Relaxed structures: amorphous Ge47Sb9Te29Se15

A learned potential made each cell by melting and quenching, and DFT then relaxed it at 0 K.

A cell of the glass, with its volume free (Ge47Sb8Se15Te29), relaxed in r2SCAN+rVV10:
99
Lattice="14.1281 0 0 0 14.1281 0 0 0 14.1281" pbc="T T T"
Ge 9.21 5.485 0.33
Te 1.626 3.691 0.387
Ge 5.453 11.953 0.447
Ge 1.127 0.999 0.675
Sb 7.525 3.431 1.032
Ge 10.331 9.179 1.432
Te 1.102 12.122 1.46
Ge 11.644 1.499 1.607
Ge 4.067 3.65 1.612
Te 3.923 6.728 1.635
Sb 2.413 9.475 1.596
Se 4.125 1.065 1.94
Te 11.199 12.978 2.074
Ge 6.626 6.648 2.191
Ge 9.897 6.874 2.292
Te 13.841 7.278 2.329
Ge 8.623 10.818 2.384
Ge 4.72 10.577 2.454
Sb 11.931 5.095 2.605
Ge 12.484 9.719 2.554
Se 6.656 9.115 2.807
Ge 0.74 4.094 3.039
Te 13.966 1.504 3.351
Te 7.348 13.753 3.408
Ge 5.66 1.89 3.92
Ge 0.489 10.133 4.086
Ge 2.738 13.234 4.067
Te 9.293 3.357 4.206
Ge 3.728 6.006 4.181
Se 2.883 3.753 4.309
Ge 9.917 13.535 4.274
Ge 9.427 7.42 4.725
Ge 11.291 9.188 4.683
Te 6.229 5.609 4.801
Te 4.228 11.096 4.947
Te 0.34 12.538 5.42
Se 4.052 0.686 5.506
Se 2.591 7.589 5.49
Ge 10.273 11.363 5.546
Ge 10.433 1.471 5.611
Ge 12.824 2.294 5.625
Ge 7.184 8.304 5.732
Ge 5.991 13.146 5.816
Te 12.916 4.944 5.911
Ge 10.278 5.281 5.919
Se 13.324 8.852 5.912
Se 8.004 10.824 6.169
Ge 4.557 7.912 7.003
Se 0.389 1.53 7.121
Te 6.759 1.491 7.614
Ge 1.034 3.906 7.646
Sb 0.313 10.914 7.726
Ge 9.379 1.466 7.907
Ge 9.487 4.005 7.985
Te 10.981 7.566 8.035
Ge 8.33 7.801 8.053
Te 11.131 11.789 8.082
Te 3.697 3.876 8.468
Te 3.974 10.157 8.465
Ge 8.292 11.842 8.471
Ge 5.85 13.096 8.553
Te 7.264 5.377 8.689
Ge 3.536 6.476 8.788
Se 1.102 7.263 8.852
Te 3.247 0.461 8.972
Ge 11.451 0.246 9.161
Ge 1.54 12.61 9.493
Se 13.961 3.627 9.797
Te 8.159 9.578 10.027
Te 10.533 4.106 10.435
Se 14.041 0.019 10.474
Ge 13.956 5.858 10.49
Ge 5.447 9.576 10.629
Se 12.989 9.434 10.7
Sb 11.408 6.881 10.756
Ge 1.211 8.704 10.935
Ge 2.923 2.249 11.032
Te 4.77 6.957 11.032
Sb 7.681 1.529 11.125
Ge 7.882 4.564 11.224
Te 6.408 13.011 11.225
Te 10.379 13.157 11.396
Ge 1.963 11.05 11.542
Ge 5.28 1.998 12.153
Ge 12.826 13.207 12.319
Sb 1.455 6.526 12.529
Te 7.97 6.871 12.639
Te 2.486 14.073 12.705
Ge 12.769 9.343 13.14
Se 10.436 9.549 13.189
Te 3.971 10.082 13.179
Ge 0.114 11.356 13.295
Se 5.545 4.026 13.499
Se 13.014 1.216 13.593
Te 8.815 1.359 13.749
Ge 4.861 0.164 13.848
Sb 11.764 4.732 13.814
Ge 13.324 7.007 13.855
Te 7.887 11.353 14.015

A cell of the glass, with its volume free (Ge47Sb10Se15Te29), relaxed in r2SCAN+rVV10:
101
Lattice="14.1839 0 0 0 14.1839 0 0 0 14.1839" pbc="T T T"
Ge 5.097 8.827 0.198
Ge 9.949 4.328 0.282
Te 0.088 9.918 0.305
Te 7.017 13.011 0.438
Ge 4.635 0.141 0.455
Te 1.448 1.808 0.788
Ge 10.649 10.611 0.995
Ge 10.444 0.389 1.243
Ge 3.346 3.62 1.295
Ge 7.365 3.25 1.377
Ge 12.196 8.735 1.539
Te 11.841 2.703 1.573
Te 6.119 5.594 1.584
Se 3.243 12.603 1.553
Se 0.082 5.6 1.666
Ge 2.481 5.946 1.754
Sb 8.187 10.261 2.026
Te 11.855 12.545 2.287
Se 4.745 9.741 2.406
Te 5.162 1.976 2.727
Ge 2.488 0.44 2.88
Ge 8.81 0.618 3.198
Te 9.029 7.967 3.563
Sb 6.441 13.521 3.631
Te 1.008 8.949 3.715
Ge 11.088 4.141 3.846
Te 8.467 3.148 3.951
Ge 12.648 7.865 3.978
Ge 4.962 8.039 4.124
Ge 6.826 6.293 4.164
Se 1.672 3.129 4.253
Sb 2.61 6.694 4.4
Te 0.61 13.499 4.386
Te 11.799 10.268 5.032
Te 10.417 14.027 5.142
Ge 11.796 2.151 5.233
Ge 0.071 1.686 5.361
Te 7.585 11.039 5.53
Se 3.332 11.431 5.778
Te 4.856 4.705 5.852
Ge 3.356 2.454 6.015
Te 13.709 5.06 5.986
Se 6.102 0.397 6.083
Se 9.943 5.859 6.244
Ge 9.259 8.824 6.203
Ge 1.43 9.988 6.191
Ge 4.579 9.424 6.302
Ge 8.505 1.66 6.727
Se 6.937 7.483 6.932
Se 2.658 8.157 7.24
Ge 6.843 3.634 7.287
Ge 13.276 10.508 7.266
Ge 7.084 12.776 7.38
Ge 11.743 5.073 7.596
Te 13.029 13.284 7.703
Te 11.066 2.53 7.757
Ge 0.568 1.57 7.857
Se 2.041 3.697 7.886
Ge 8.193 5.723 7.928
Ge 6.158 9.626 8.477
Se 2.45 0.244 8.631
Te 13.761 7.657 8.768
Se 5.442 12.032 8.911
Te 8.878 13.983 8.893
Te 10.627 10.455 8.979
Te 5.71 2.986 9.645
Ge 3.043 2.37 9.657
Ge 9.167 6.947 9.912
Ge 8.413 9.329 9.866
Te 1.593 11.063 9.995
Sb 11.78 6.142 10.088
Ge 13.656 12.667 10.147
Te 13.356 2.54 10.171
Sb 5.553 5.917 10.26
Te 4.521 8.84 10.577
Ge 6.577 14.013 10.599
Sb 8.866 3.255 10.793
Se 1.924 5.539 10.753
Ge 14.133 9.169 10.895
Ge 12.143 10.843 11.106
Ge 0.21 0.452 11.467
Sb 7.881 5.73 11.944
Te 3.901 14.008 11.907
Ge 0.548 4.044 12.043
Ge 2.221 1.999 12.169
Ge 3.816 5.59 12.242
Ge 8.353 10.195 12.201
Ge 6.666 11.973 12.175
Se 10.947 3.436 12.399
Ge 4.692 10.565 12.647
Te 7.726 1.455 12.654
Sb 10.557 14.15 12.71
Ge 10.432 11.404 12.847
Ge 0.965 8.02 12.916
Sb 2.316 11.872 12.987
Se 4.312 3.409 13.181
Ge 13.804 6.006 13.534
Te 13.337 13.771 13.683
Te 11.309 6.938 13.889
Ge 3.185 7.272 13.934
Sb 7.778 8.339 14.078

A cell of the glass, with its volume free (Ge47Sb8Se15Te29), relaxed in r2SCAN+rVV10:
99
Lattice="14.2484 0 0 0 14.2484 0 0 0 14.2484" pbc="T T T"
Te 12.165 2.391 0.571
Se 8 2.277 0.73
Te 12.287 7.882 0.705
Se 7.654 6.457 0.777
Te 4.058 4.144 0.872
Ge 8.771 9.894 1.09
Te 13.163 12.425 1.275
Sb 1.299 4.457 1.449
Te 4.663 0.254 1.549
Ge 0.298 8.965 1.572
Te 9.009 12.465 1.712
Ge 5.779 7.251 2.249
Se 6.609 9.748 2.15
Ge 10.53 8.644 2.492
Te 3.301 10.763 2.515
Sb 1.769 7.069 2.843
Te 10.385 4.456 2.86
Ge 13.805 10.745 3.139
Ge 4.209 2.198 3.484
Ge 7.147 11.775 3.455
Ge 4.777 12.736 3.488
Te 1.675 1.243 3.649
Te 6.678 4.079 3.834
Te 13.459 6.156 3.841
Ge 9.675 6.713 3.881
Ge 7.222 6.627 4.181
Se 12.575 1.163 4.412
Te 11.669 9.97 4.452
Te 8.709 0.995 4.569
Sb 4.001 8.934 4.634
Ge 10.92 13.587 4.739
Ge 1.099 11.303 4.994
Ge 9.3 3.58 5.32
Te 3.214 4.817 5.302
Ge 3.199 12.634 5.431
Ge 1.461 2.869 5.633
Ge 13.714 4.308 5.729
Te 8.42 11.322 5.666
Te 5.27 1.197 5.95
Ge 11.704 2.835 5.873
Sb 1.493 8.979 6.267
Se 4.736 10.904 6.262
Ge 5.692 4.036 6.377
Te 10.458 6.562 6.464
Ge 12.886 8.014 6.491
Te 6.384 7.125 6.627
Te 13.86 12.763 6.576
Ge 8.317 0.487 7.192
Ge 6.76 12.576 7.367
Ge 3.431 14.165 7.375
Te 10.752 13.567 7.589
Ge 8.696 8.345 7.722
Ge 1.927 1.821 7.823
Ge 12.016 1.541 8.012
Te 14.082 5.644 7.957
Sb 2.67 6.135 7.961
Te 8.396 2.969 8.347
Se 2.016 10.295 8.495
Ge 14.084 11.304 8.732
Te 12.121 9.523 8.814
Sb 3.66 3.526 8.941
Ge 14.16 1.133 9.087
Se 8.007 11.565 9.233
Ge 4.31 13.154 9.612
Ge 10.469 2.289 9.806
Te 9.157 6.879 10.017
Te 5.323 8.732 10.016
Se 5.73 0.775 10.105
Ge 0.191 13.252 10.345
Ge 5.96 11.306 10.364
Se 1.712 7.215 10.523
Te 11.864 4.419 10.814
Ge 14.005 2.801 10.878
Ge 2.111 3.407 11.028
Ge 2.466 13.436 11.279
Sb 6.758 3.852 11.403
Ge 7.338 7.916 11.553
Ge 2.883 9.281 11.582
Se 9.796 1.031 11.705
Ge 11.976 8.752 11.733
Se 14.141 10.057 11.933
Te 10.437 10.962 12.012
Ge 2.246 5.534 12.104
Se 12.955 13.508 12.202
Ge 2.924 1.441 12.258
Ge 5.441 1.612 12.436
Se 6.429 11.461 12.712
Ge 8.254 9.884 12.844
Ge 13.652 1.472 12.904
Ge 8.806 2.929 12.851
Ge 6.565 6.018 12.931
Ge 4.188 6.108 13.411
Te 2.758 12.001 13.493
Sb 10.85 4.537 13.57
Se 0.354 5.596 13.56
Ge 6.919 0.222 14.15
Te 3.611 8.471 14.116
Ge 0.461 10.825 14.085
Se 1.439 1.374 14.158

A cell of the glass, with its volume free (Ge47Sb10Se15Te29), relaxed in r2SCAN+rVV10:
101
Lattice="14.2843 0 0 0 14.2843 0 0 0 14.2843" pbc="T T T"
Ge 6.712 3.024 0.058
Ge 9.043 9.708 0.111
Te 12.84 10.259 0.054
Ge 12.647 3.9 0.422
Se 10.112 13.39 0.562
Se 13.627 0.332 0.87
Ge 6.612 10.191 0.911
Te 9.482 1.476 1.398
Ge 4.482 13.61 1.381
Te 4.567 1.945 1.462
Ge 0.735 12.469 1.491
Te 7.013 12.773 1.526
Ge 5.566 7.076 1.924
Se 1.996 8.627 1.97
Ge 0.365 6.895 2.116
Sb 7.501 5.26 2.495
Sb 11.046 7.123 2.614
Te 9.97 9.909 2.673
Te 1.641 4.647 2.761
Te 12.154 4.124 2.964
Ge 5.648 9.31 3.048
Ge 2.722 13.24 3.046
Ge 3.862 5.915 3.379
Te 13.138 12.03 3.439
Ge 11.358 1.571 3.489
Se 13.237 7.672 3.95
Ge 7.896 8.941 4.175
Ge 7.241 12.309 4.239
Ge 1.435 9.136 4.343
Te 5.572 4.227 4.511
Ge 2.812 11.266 4.504
Sb 9.025 6.505 4.577
Se 9.617 13.205 4.561
Se 2.827 0.801 4.74
Te 6.423 0.545 4.771
Te 9.326 2.723 5.013
Ge 2.986 7.332 5.241
Se 13.852 2.061 5.281
Ge 0.595 12.119 5.315
Sb 10.642 11.098 5.943
Ge 0.83 0.178 6.053
Ge 8.637 0.475 6.403
Ge 4.451 0.139 6.507
Sb 7.925 10.357 6.528
Se 12.064 5.157 6.627
Se 4.937 7.868 6.589
Te 4.19 11.762 6.688
Te 1.2 6.468 7.109
Se 3.229 3.382 7.427
Ge 10.112 3.751 7.423
Sb 5.529 5.224 7.439
Te 14.22 10.654 7.363
Sb 13.869 3.476 7.468
Se 11.32 8.484 7.701
Te 11.635 1.574 8.124
Te 8.279 6.259 8.21
Se 6.858 2.606 8.359
Te 11.061 12.491 8.37
Ge 8.931 8.845 8.528
Te 1.394 0.327 8.57
Ge 12.723 6.669 8.747
Ge 3.559 8.4 8.73
Ge 4.442 1.607 8.788
Sb 1.926 11.793 8.988
Ge 2.216 4.916 9.093
Ge 8.626 13.38 9.132
Te 6.039 9.184 9.696
Se 4.175 6.223 9.812
Ge 11.75 10.093 9.845
Ge 9.922 1.167 10.127
Se 4.91 13.029 10.121
Ge 8.045 2.857 10.485
Ge 14.156 4.582 10.635
Te 11.201 5.431 10.819
Ge 8.435 5.468 10.773
Te 14.091 8.57 10.895
Ge 9.48 9.291 11.023
Ge 5.923 11.194 11.319
Te 2.968 1.974 11.471
Te 8.525 11.809 11.494
Te 0.438 12.656 11.527
Se 13.754 2.132 11.633
Ge 7.587 7.564 12.031
Ge 11.402 1.54 12.1
Ge 12.254 11.738 12.104
Ge 4.469 14.241 12.2
Te 6.975 1.095 12.344
Te 5.242 4.653 12.722
Te 1.243 5.633 12.725
Sb 11.88 7.867 12.694
Te 3.518 8.549 12.815
Ge 0.931 10.303 12.925
Ge 4.82 10.722 13.51
Ge 11.985 13.839 13.456
Sb 10.234 3.389 13.638
Ge 5.569 7.091 13.672
Ge 3.209 12.656 13.752
Ge 2.8 3.414 13.91
Ge 0.273 2.389 14.032
Ge 13.434 6.215 14.276
Te 9.108 6.943 14.265

A cell of the glass, with its volume free (Ge47Sb8Se15Te29), relaxed in r2SCAN+rVV10:
99
Lattice="14.2707 0 0 0 14.2707 0 0 0 14.2707" pbc="T T T"
Te 2.746 2.907 0.106
Ge 6.24 10.384 0.339
Ge 12.391 12.9 0.536
Se 4.156 13.705 0.482
Te 10.949 4.672 0.563
Te 1.953 9.77 0.774
Te 7.207 3.372 1.149
Ge 0.772 4.271 1.115
Te 7.755 14.022 1.238
Sb 10.705 0.663 1.318
Te 0.506 13.611 1.345
Sb 4.303 5.311 1.687
Ge 4.322 9.826 1.827
Sb 12.811 2.94 1.947
Ge 11.925 10.87 1.89
Ge 7.595 11.565 2.072
Ge 7.82 7.428 2.335
Ge 8.179 5.005 2.923
Te 1.745 5.88 2.919
Ge 9.764 10.952 3.008
Te 5.254 7.596 3.26
Sb 6.959 1.537 3.446
Te 13.455 9.653 3.648
Te 4.143 1.378 3.739
Se 4.031 11.312 3.66
Ge 11.341 0.06 3.836
Ge 9.17 8.807 3.904
Ge 4.57 3.954 4.025
Ge 6.353 11.354 4.179
Te 13.844 0.789 4.295
Te 12.741 4.581 4.267
Ge 10.105 4.388 4.471
Se 6.815 4.428 4.862
Sb 11.348 7.669 4.866
Ge 10.745 12.202 4.987
Te 9.981 1.851 5.331
Ge 7.359 9.413 5.416
Se 6.613 13.341 5.47
Ge 13.287 11.706 5.65
Ge 12.771 2.357 6.229
Ge 3.735 4.415 6.338
Te 1.894 8.077 6.251
Te 1.913 12.294 6.409
Ge 8.801 12.819 6.388
Te 9.388 5.902 6.457
Te 1.279 3.448 6.674
Ge 4.128 6.828 6.925
Se 8.579 10.534 7.231
Ge 6.271 8.109 7.265
Se 4.795 10.167 7.268
Ge 4.283 0.449 7.438
Se 12.512 13.922 7.503
Sb 11.45 8.527 7.596
Se 13.387 10.211 7.664
Te 12.781 6.023 7.885
Te 5.33 3.05 8.034
Ge 2.315 10.074 8.059
Ge 0.571 13.806 8.111
Ge 2.096 1.45 8.169
Ge 8.836 2.487 8.404
Ge 1.11 6.215 8.509
Te 8.822 14.065 8.7
Ge 6.136 11.608 8.767
Se 11.227 2.869 9.289
Se 4.251 6.701 9.412
Ge 12.142 12.851 9.819
Te 4.043 13.24 9.855
Ge 6.913 7.509 10.092
Ge 2.282 2.604 10.317
Se 0.456 4.158 10.31
Ge 8.802 10.843 10.33
Se 0.318 12.861 10.279
Ge 10.908 5.123 10.455
Ge 4.481 3.87 10.589
Te 0.748 7.997 10.648
Ge 3.362 8.837 10.625
Ge 11.662 0.926 10.795
Te 9.989 8.375 10.793
Se 6.437 9.963 10.773
Ge 8.134 2.558 10.885
Ge 6.331 13.474 11.297
Se 8.689 4.756 11.598
Ge 1.924 5.74 11.759
Te 5.847 1.836 12.04
Te 9.579 0.93 12.373
Ge 1.622 1.396 12.381
Ge 12.339 4.385 12.562
Sb 2.635 11.002 12.556
Ge 12.062 11.605 12.57
Sb 6.11 6.44 12.675
Te 13.248 1.781 12.846
Se 3.918 7.799 12.915
Te 9.339 11.675 12.972
Ge 5.071 12.09 13.139
Ge 9.581 9.051 13.292
Ge 2.085 13.471 13.542
Te 14.205 6.019 13.608
Te 12.154 9.196 14.114
Ge 7.418 8.175 14.258

A cell of the glass, with its volume free (Ge47Sb10Se15Te29), relaxed in r2SCAN+rVV10:
101
Lattice="14.3538 0 0 0 14.3538 0 0 0 14.3538" pbc="T T T"
Te 0.1 10.182 0.046
Te 3.019 6.95 0.146
Te 6.931 6.883 0.232
Ge 7.847 11.073 0.311
Te 11.147 13.212 0.279
Se 14.24 2.679 0.673
Ge 0.212 0.261 0.751
Ge 11.488 2.278 1.099
Ge 3.908 11.815 1.329
Ge 0.64 7.887 1.403
Te 2.762 0.062 1.632
Te 10.452 4.757 1.736
Te 3.643 4.22 1.991
Te 9.085 1.077 2.234
Ge 8.015 3.584 2.416
Se 8.7 11.276 2.519
Ge 13.144 13.403 2.711
Te 1.897 10.593 2.951
Te 12.144 9.097 3.108
Sb 1.115 4.669 3.182
Ge 6.77 9.825 3.213
Te 8.286 7.303 3.313
Te 4.067 8.09 3.371
Ge 1.264 13.114 3.5
Se 4.891 11.973 3.645
Sb 6.525 14.002 3.639
Te 13.158 1.6 3.678
Sb 4.821 2.199 3.732
Ge 5.953 6.356 4.526
Sb 1.672 7.178 4.585
Ge 10.483 7.928 4.73
Se 8.522 3.015 5.051
Ge 13.739 10.092 5.06
Te 11.721 5.691 5.21
Ge 6.245 3.855 5.412
Ge 2.952 1.575 5.592
Ge 1.406 3.536 5.628
Ge 7.288 9.672 5.75
Te 11.943 12.237 5.691
Se 2.097 13.671 5.711
Ge 12.876 1.632 6.237
Ge 9.479 4.904 6.383
Te 3.135 5.424 6.408
Ge 6.432 14.111 6.368
Ge 9.59 9.252 6.632
Se 6.091 7.707 6.659
Te 2.725 9.801 6.754
Ge 10.482 1.507 7.083
Ge 13.739 3.836 7.207
Te 13.279 8.391 7.213
Ge 4.625 1.197 7.34
Ge 13.392 13.757 7.387
Te 6.455 11.658 7.581
Ge 8.355 0.394 7.776
Ge 5.899 3.263 7.833
Ge 11.168 10.76 7.847
Ge 7.73 6.139 7.862
Se 10.334 3.617 8.317
Se 9.514 7.664 8.396
Ge 0.722 9.827 8.43
Ge 4.054 11.017 8.604
Ge 9.592 12.751 8.656
Se 11.51 0.093 8.928
Te 0.307 2.176 9.113
Ge 0.262 12.206 9.078
Sb 4.32 4.931 9.225
Ge 3.825 0.698 9.594
Sb 7.782 2.391 9.578
Ge 2.659 12.803 9.816
Ge 2.678 2.864 9.931
Te 4.87 8.911 10.092
Se 1.167 6.374 10.441
Te 6.966 5.63 10.708
Ge 1.176 8.787 10.666
Sb 12.522 11.411 10.659
Se 5.712 1.218 10.986
Se 11.228 6.193 10.972
Se 8.545 9.308 11.101
Te 8.909 13.154 11.206
Ge 6.039 12.766 11.511
Ge 6.443 10.189 11.796
Ge 13.649 9.46 12.058
Sb 12.069 13.938 12.085
Ge 3.103 9.27 12.155
Te 3.004 11.951 12.247
Ge 9.082 6.758 12.299
Ge 14.067 2.62 12.498
Se 0.351 0.122 12.636
Te 2.49 3.224 12.579
Ge 12.181 7.578 12.57
Te 10.81 2.535 12.663
Ge 1.52 5.729 12.721
Sb 9.901 10.758 12.838
Ge 5.418 5.354 12.947
Ge 9.239 4.498 13.666
Ge 8.986 0.572 13.9
Te 6.844 3.191 14.01
Se 10.484 8.217 14.14
Te 13.609 5.978 14.191
Te 6.408 13.279 14.193
Sb 5.745 9.412 14.344
